Relaxed point defects in Ca5Mg4Ge4 (I4/m)

Each is one defect in a periodic cell, named by the atoms that it adds and removes. Nearby atoms may have rearranged, and its site needn't be the most stable one. Unless it was free, the lattice is the bulk crystal's, which may come from another functional.

One Ca vacancy (Ca24Ge20Mg20), relaxed in r2SCAN:
64
Lattice="0 11.9106 0 5.9553 -5.9553 11.2007 23.8212 0 22.4013" pbc="T T T"
Ca 1.476 2.34 2.114
Ge 3.072 0.727 4.462
Ca 4.44 3.582 4.463
Ca 3.582 7.47 4.463
Ca 5.955 5.955 6.637
Mg 4.647 1.041 6.716
Ge 6.682 2.884 6.739
Ge 5.228 9.027 6.739
Mg 4.936 -1.288 8.926
Mg 6.975 1.288 8.926
Ge 8.81 11.158 8.946
Ca 8.295 4.48 9.087
Ca 7.431 8.295 9.087
Mg 7.263 -0.905 11.201
Ca 9.575 1.507 11.201
Ge 6.696 2.708 11.201
Mg 11.006 4.648 11.201
Ge 9.202 6.696 11.201
Ca 10.404 9.575 11.201
Ca 8.295 4.48 13.314
Ge 8.81 -0.752 13.455
Ca 11.911 0 13.458
Ge 11.158 3.101 13.455
Mg 13.198 4.936 13.475
Mg 10.623 6.975 13.475
Ge 12.663 8.81 13.455
Ca 14.284 -1.515 15.664
Mg 16.558 1.041 15.686
Ca 13.426 2.373 15.664
Mg 10.869 4.647 15.686
Ge 14.794 5.228 15.663
Mg 12.952 7.263 15.686
Mg 16.825 -1.308 17.917
Ge 14.982 0.727 17.939
Mg 18.907 1.308 17.917
Ca 16.351 3.582 17.939
Mg 13.218 4.914 17.917
Ca 15.493 7.47 17.939
Ge 17.114 -2.854 20.147
Mg 19.154 -1.019 20.127
Mg 16.578 1.019 20.127
Ge 18.618 2.854 20.147
Ca 17.866 5.955 20.144
Ge 20.967 6.707 20.147
Ca 21.481 1.476 20.288
Ca 19.373 -3.62 22.401
Ge 20.574 -0.741 22.401
Mg 18.77 1.308 22.401
Ge 23.08 3.247 22.401
Ca 20.201 4.448 22.401
Mg 22.514 6.86 22.401
Ca 22.346 -2.34 24.515
Ca 21.481 1.476 24.515
Ge 20.967 -5.203 24.656
Mg 22.802 4.668 24.676
Mg 24.841 7.243 24.676
Ge 24.548 -3.072 26.863
Ge 23.094 3.072 26.863
Mg 25.129 4.914 26.886
Ca 23.821 0 26.965
Ca 26.194 -1.515 29.139
Ca 25.336 2.373 29.139
Ge 26.705 5.228 29.14
Ca 28.301 3.616 31.488

One Mg vacancy (Ca25Ge20Mg19), relaxed in r2SCAN:
64
Lattice="0 11.9106 0 5.9553 -5.9553 11.2007 23.8212 0 22.4013" pbc="T T T"
Ca 1.523 2.37 2.227
Ge 3.104 0.721 4.476
Ca 4.443 3.582 4.498
Ca 3.577 7.48 4.469
Mg 4.644 0.992 6.728
Ge 5.23 9.062 6.72
Ge 6.677 2.84 6.757
Ca 5.926 5.978 6.753
Mg 4.927 -1.328 8.959
Mg 6.962 1.301 8.977
Ca 8.341 4.45 8.974
Ca 7.478 8.325 8.973
Ge 8.808 11.181 8.961
Mg 7.287 -1.02 11.201
Ca 9.56 1.505 11.201
Ge 6.71 2.83 11.201
Mg 10.931 4.692 11.201
Ge 9.038 6.68 11.201
Ca 10.518 9.45 11.201
Ge 8.808 -0.73 13.44
Ca 11.917 -0.026 13.447
Ge 11.196 3.124 13.432
Ca 8.341 4.45 13.427
Mg 13.228 4.994 13.372
Mg 10.644 6.986 13.421
Ge 12.604 8.867 13.523
Ca 14.271 -1.517 15.7
Mg 16.555 0.992 15.674
Ca 13.423 2.383 15.674
Mg 10.926 4.663 15.671
Ge 14.738 5.244 15.669
Mg 12.911 7.291 15.683
Mg 16.881 -1.292 17.931
Ge 15.014 0.721 17.926
Mg 18.866 1.336 17.919
Ca 16.353 3.582 17.904
Mg 13.216 4.955 17.925
Ca 15.488 7.48 17.933
Ge 18.559 2.912 20.079
Ge 17.152 -2.831 20.17
Mg 19.183 -0.962 20.23
Mg 16.6 1.031 20.181
Ca 17.873 5.93 20.155
Ge 20.969 6.662 20.16
Ca 21.334 1.501 20.27
Ca 19.388 -3.584 22.401
Ge 20.784 -0.833 22.401
Ge 23.089 3.105 22.401
Ca 20.177 4.348 22.401
Mg 22.499 6.942 22.401
Ca 23.805 11.893 22.401
Ca 21.334 1.501 24.533
Ca 22.302 -2.386 24.616
Mg 22.793 4.627 24.643
Ge 20.969 6.662 24.643
Mg 24.828 7.256 24.625
Ge 24.543 -3.115 26.845
Ca 23.792 0.022 26.849
Ge 23.096 3.106 26.882
Mg 25.127 4.955 26.878
Ca 26.182 -1.517 29.103
Ca 25.334 2.383 29.129
Ge 26.648 5.244 29.134
Ca 28.257 3.569 31.387

One Ge vacancy (Ca25Ge19Mg20), relaxed in r2SCAN:
64
Lattice="0 11.9106 0 5.9553 -5.9553 11.2007 23.8212 0 22.4013" pbc="T T T"
Ca 1.419 2.416 2.334
Ca 2.32 10.32 2.341
Ge 3.083 0.727 4.412
Ca 4.434 3.579 4.437
Ca 3.586 7.46 4.488
Mg 4.652 0.996 6.699
Ge 6.683 2.818 6.709
Ca 5.929 5.946 6.708
Ge 5.203 9.085 6.718
Ca 8.275 4.365 8.86
Ca 7.375 8.371 8.866
Mg 4.934 -1.274 8.977
Mg 6.945 1.27 8.986
Ge 8.81 11.156 8.965
Mg 7.243 -1.019 11.201
Ca 9.549 1.547 11.201
Ge 6.744 2.902 11.201
Mg 10.93 4.714 11.201
Ca 10.435 9.625 11.201
Ge 8.81 -0.755 13.436
Ca 11.91 0.03 13.446
Ge 11.141 3.121 13.434
Mg 13.195 4.949 13.421
Mg 10.668 6.907 13.403
Ge 12.632 8.821 13.428
Ca 14.257 -1.515 15.678
Mg 16.562 0.996 15.702
Ca 13.412 2.383 15.695
Mg 10.907 4.671 15.676
Ge 14.758 5.218 15.677
Mg 12.907 7.241 15.664
Mg 16.862 -1.285 17.926
Mg 18.862 1.285 17.938
Mg 13.193 4.99 17.912
Ca 15.497 7.46 17.913
Ge 14.993 0.727 17.989
Ca 16.345 3.579 17.964
Ge 17.096 -2.834 20.168
Mg 19.15 -1.006 20.181
Mg 16.623 0.952 20.199
Ca 21.445 1.506 20.172
Ge 18.587 2.866 20.174
Ca 17.866 5.985 20.156
Ge 20.963 6.707 20.154
Ca 19.385 -3.598 22.401
Ge 20.742 -0.76 22.401
Ca 23.759 -0.027 22.401
Mg 18.845 1.245 22.401
Ge 23.109 3.059 22.401
Ca 20.214 4.431 22.401
Mg 22.553 6.973 22.401
Ge 20.963 -5.204 24.649
Ca 21.445 1.506 24.631
Mg 22.8 4.681 24.625
Mg 24.811 7.225 24.616
Ca 22.296 -2.362 24.651
Ge 24.549 -3.137 26.893
Ca 23.795 -0.009 26.894
Ge 23.069 3.13 26.884
Mg 25.104 4.99 26.891
Ca 26.167 -1.515 29.125
Ca 25.323 2.383 29.107
Ge 26.668 5.218 29.126
Ca 28.251 3.593 31.353
